Relaxed structures from a DFT study of CF adsorbed on TiN(111), with a full layer of NH in the places of the next N

They can include metastable forms and reference structures, such as a clean host or a free molecule. Learned potentials proposed many of the starting structures, and made any amorphous part.

A slab (CFH12N48O12Ti48), relaxed in vdW-DF2 with the first 48 atoms held:
122
Lattice="10.6041 0 0 -5.3021 9.1834 0 0 0 27.6696" pbc="T T F"
O 1.768 0 5.124
O 7.069 0 5.124
O -0.883 1.531 5.124
O 4.418 1.531 5.124
O 1.768 3.061 5.124
O 7.069 3.061 5.124
O -0.883 4.592 5.124
O 4.418 4.592 5.124
O -3.535 6.122 5.124
O 1.768 6.122 5.124
O -0.883 7.653 5.124
O 4.418 7.653 5.124
Ti 3.534 0 6.098
Ti 8.837 0 6.098
Ti 0.883 1.531 6.098
Ti 6.186 1.531 6.098
Ti -1.768 3.061 6.098
Ti 3.534 3.061 6.098
Ti 0.883 4.592 6.098
Ti 6.186 4.592 6.098
Ti -1.768 6.122 6.098
Ti 3.534 6.122 6.098
Ti -4.418 7.653 6.098
Ti 0.883 7.653 6.098
N 0 0 7.348
N 5.302 0 7.348
N 2.651 1.531 7.348
N 7.953 1.531 7.348
N 0 3.061 7.348
N 5.302 3.061 7.348
N -2.651 4.592 7.348
N 2.651 4.592 7.348
N 0 6.122 7.348
N 5.302 6.122 7.348
N -2.651 7.653 7.348
N 2.651 7.653 7.348
Ti 1.768 0 8.597
Ti 7.069 0 8.597
Ti -0.883 1.531 8.597
Ti 4.418 1.531 8.597
Ti 1.768 3.061 8.597
Ti 7.069 3.061 8.597
Ti -0.883 4.592 8.597
Ti 4.418 4.592 8.597
Ti -3.535 6.122 8.597
Ti 1.768 6.122 8.597
Ti -0.883 7.653 8.597
Ti 4.418 7.653 8.597
N 3.546 0 9.848
N 6.185 1.533 9.848
N -1.773 3.071 9.849
N 3.538 3.062 9.848
N 0.882 4.595 9.848
N 6.184 4.591 9.848
N -1.765 6.123 9.848
N 3.53 6.114 9.849
N -4.417 7.651 9.85
N 0.884 7.651 9.848
N 8.834 0.001 9.851
N 0.885 1.533 9.85
Ti 0.001 0.002 11.101
Ti 5.334 0.001 11.124
Ti 2.668 1.517 11.096
Ti 7.959 1.551 11.099
Ti -0.02 3.069 11.097
Ti 5.302 3.063 11.103
Ti -2.666 4.619 11.125
Ti 2.637 4.568 11.124
Ti 0.001 6.122 11.103
Ti 5.283 6.118 11.097
Ti 2.657 7.634 11.099
Ti -2.636 7.669 11.097
N 1.764 3.056 12.347
N -3.538 6.129 12.348
N 1.763 0.001 12.351
N 7.077 0 12.35
N -0.881 1.527 12.352
N 4.418 1.533 12.354
N 7.068 3.06 12.355
N -0.882 4.592 12.355
N 4.42 4.591 12.355
N 1.766 6.123 12.355
N -0.884 7.652 12.354
N 4.42 7.657 12.352
Ti 8.724 0.001 13.539
Ti 0.942 1.633 13.532
Ti -4.362 7.554 13.534
Ti 3.518 0.003 13.632
Ti 6.167 1.541 13.625
Ti -1.757 3.051 13.634
Ti 3.553 3.077 13.623
Ti 0.888 4.617 13.625
Ti 6.19 4.572 13.624
Ti -1.75 6.112 13.624
Ti 3.544 6.138 13.633
Ti 0.864 7.648 13.625
N 5.292 0 14.702
F 10.601 -0.001 14.694
N 2.627 1.527 14.694
N 7.968 1.512 14.697
N 0.009 3.038 14.697
N 5.301 3.061 14.721
N -2.647 4.585 14.702
N 2.655 4.598 14.702
N -0.001 6.123 14.721
N 5.31 6.145 14.698
N -2.676 7.657 14.695
N 2.665 7.671 14.697
H 7.95 1.48 15.716
H 2.617 1.552 15.714
H 0.047 3.033 15.717
H 5.295 3.055 15.74
H 2.652 4.587 15.722
H 7.954 4.585 15.722
H -0.006 6.119 15.74
H 5.346 6.139 15.717
H -2.685 7.628 15.715
H 2.647 7.695 15.717
H -0.02 9.18 15.722
H 0.429 0.033 16.402
N 0.835 0.077 17.334
C 1.374 0.149 18.371

A slab (CFH12N48O12Ti48), relaxed in RPBE with the first 48 atoms held:
122
Lattice="10.4686 0 0 -5.2343 9.066 0 0 0 27.3159" pbc="T T F"
O 1.745 0 5.059
O 6.979 0 5.059
O -0.872 1.512 5.059
O 4.361 1.512 5.059
O 1.745 3.022 5.059
O 6.979 3.022 5.059
O -0.872 4.533 5.059
O 4.361 4.533 5.059
O -3.489 6.044 5.059
O 1.745 6.044 5.059
O -0.872 7.555 5.059
O 4.361 7.555 5.059
Ti 3.489 0 6.02
Ti 8.724 0 6.02
Ti 0.872 1.512 6.02
Ti 6.107 1.512 6.02
Ti -1.745 3.022 6.02
Ti 3.489 3.022 6.02
Ti 0.872 4.533 6.02
Ti 6.107 4.533 6.02
Ti -1.745 6.044 6.02
Ti 3.489 6.044 6.02
Ti -4.361 7.555 6.02
Ti 0.872 7.555 6.02
N 0 0 7.254
N 5.234 0 7.254
N 2.617 1.512 7.254
N 7.852 1.512 7.254
N 0 3.022 7.254
N 5.234 3.022 7.254
N -2.617 4.533 7.254
N 2.617 4.533 7.254
N 0 6.044 7.254
N 5.234 6.044 7.254
N -2.617 7.555 7.254
N 2.617 7.555 7.254
Ti 1.745 0 8.487
Ti 6.979 0 8.487
Ti -0.872 1.512 8.487
Ti 4.361 1.512 8.487
Ti 1.745 3.022 8.487
Ti 6.979 3.022 8.487
Ti -0.872 4.533 8.487
Ti 4.361 4.533 8.487
Ti -3.489 6.044 8.487
Ti 1.745 6.044 8.487
Ti -0.872 7.555 8.487
Ti 4.361 7.555 8.487
N 3.499 0.001 9.725
N 8.723 0.001 9.726
N 0.873 1.513 9.727
N 6.106 1.513 9.723
N -1.749 3.031 9.725
N 3.492 3.022 9.724
N 0.871 4.535 9.724
N 6.105 4.533 9.723
N -1.743 6.045 9.723
N 3.485 6.037 9.724
N -4.361 7.554 9.726
N 0.873 7.554 9.723
Ti 0.001 0.003 10.967
Ti 5.261 0.002 10.981
Ti 2.63 1.5 10.96
Ti 7.857 1.528 10.96
Ti -0.016 3.028 10.96
Ti 5.235 3.023 10.964
Ti 2.606 4.513 10.98
Ti -2.629 4.557 10.981
Ti 0 6.045 10.964
Ti 5.219 6.043 10.961
Ti 2.624 7.541 10.961
Ti -2.605 7.569 10.961
N 1.739 0.001 12.201
N 6.985 0.001 12.193
N -0.869 1.507 12.201
N 4.361 1.513 12.197
N 1.743 3.019 12.193
N 6.979 3.022 12.197
N -0.87 4.534 12.197
N 4.363 4.534 12.197
N -3.492 6.05 12.193
N 1.745 6.046 12.197
N -0.873 7.555 12.197
N 4.365 7.561 12.2
Ti 3.478 0.004 13.449
Ti 8.615 0.002 13.371
Ti 6.089 1.521 13.444
Ti 0.93 1.611 13.373
Ti -1.736 3.014 13.449
Ti 3.508 3.04 13.444
Ti 6.112 4.516 13.443
Ti 0.879 4.558 13.444
Ti -1.727 6.034 13.444
Ti 3.498 6.059 13.449
Ti -4.306 7.462 13.371
Ti 0.854 7.552 13.443
N 5.225 0.001 14.528
N 2.596 1.511 14.523
N 7.863 1.493 14.522
N 0.011 3.004 14.523
N 5.235 3.023 14.544
N -2.612 4.525 14.528
N 2.622 4.542 14.529
N 0 6.045 14.544
N 5.244 6.064 14.523
N -2.639 7.556 14.522
N 2.629 7.574 14.523
F 0 0 14.566
H 2.589 1.539 15.544
H 7.834 1.467 15.543
H 0.038 3.011 15.544
H 2.619 4.536 15.55
H 7.852 4.519 15.549
H 5.273 6.044 15.544
H -2.646 7.518 15.543
H 2.598 7.589 15.544
H -0.012 9.06 15.549
H 5.231 3.017 15.564
H -0.003 6.039 15.564
H 5.22 9.039 16.356
N 5.21 9.02 17.379
C 5.196 8.994 18.557
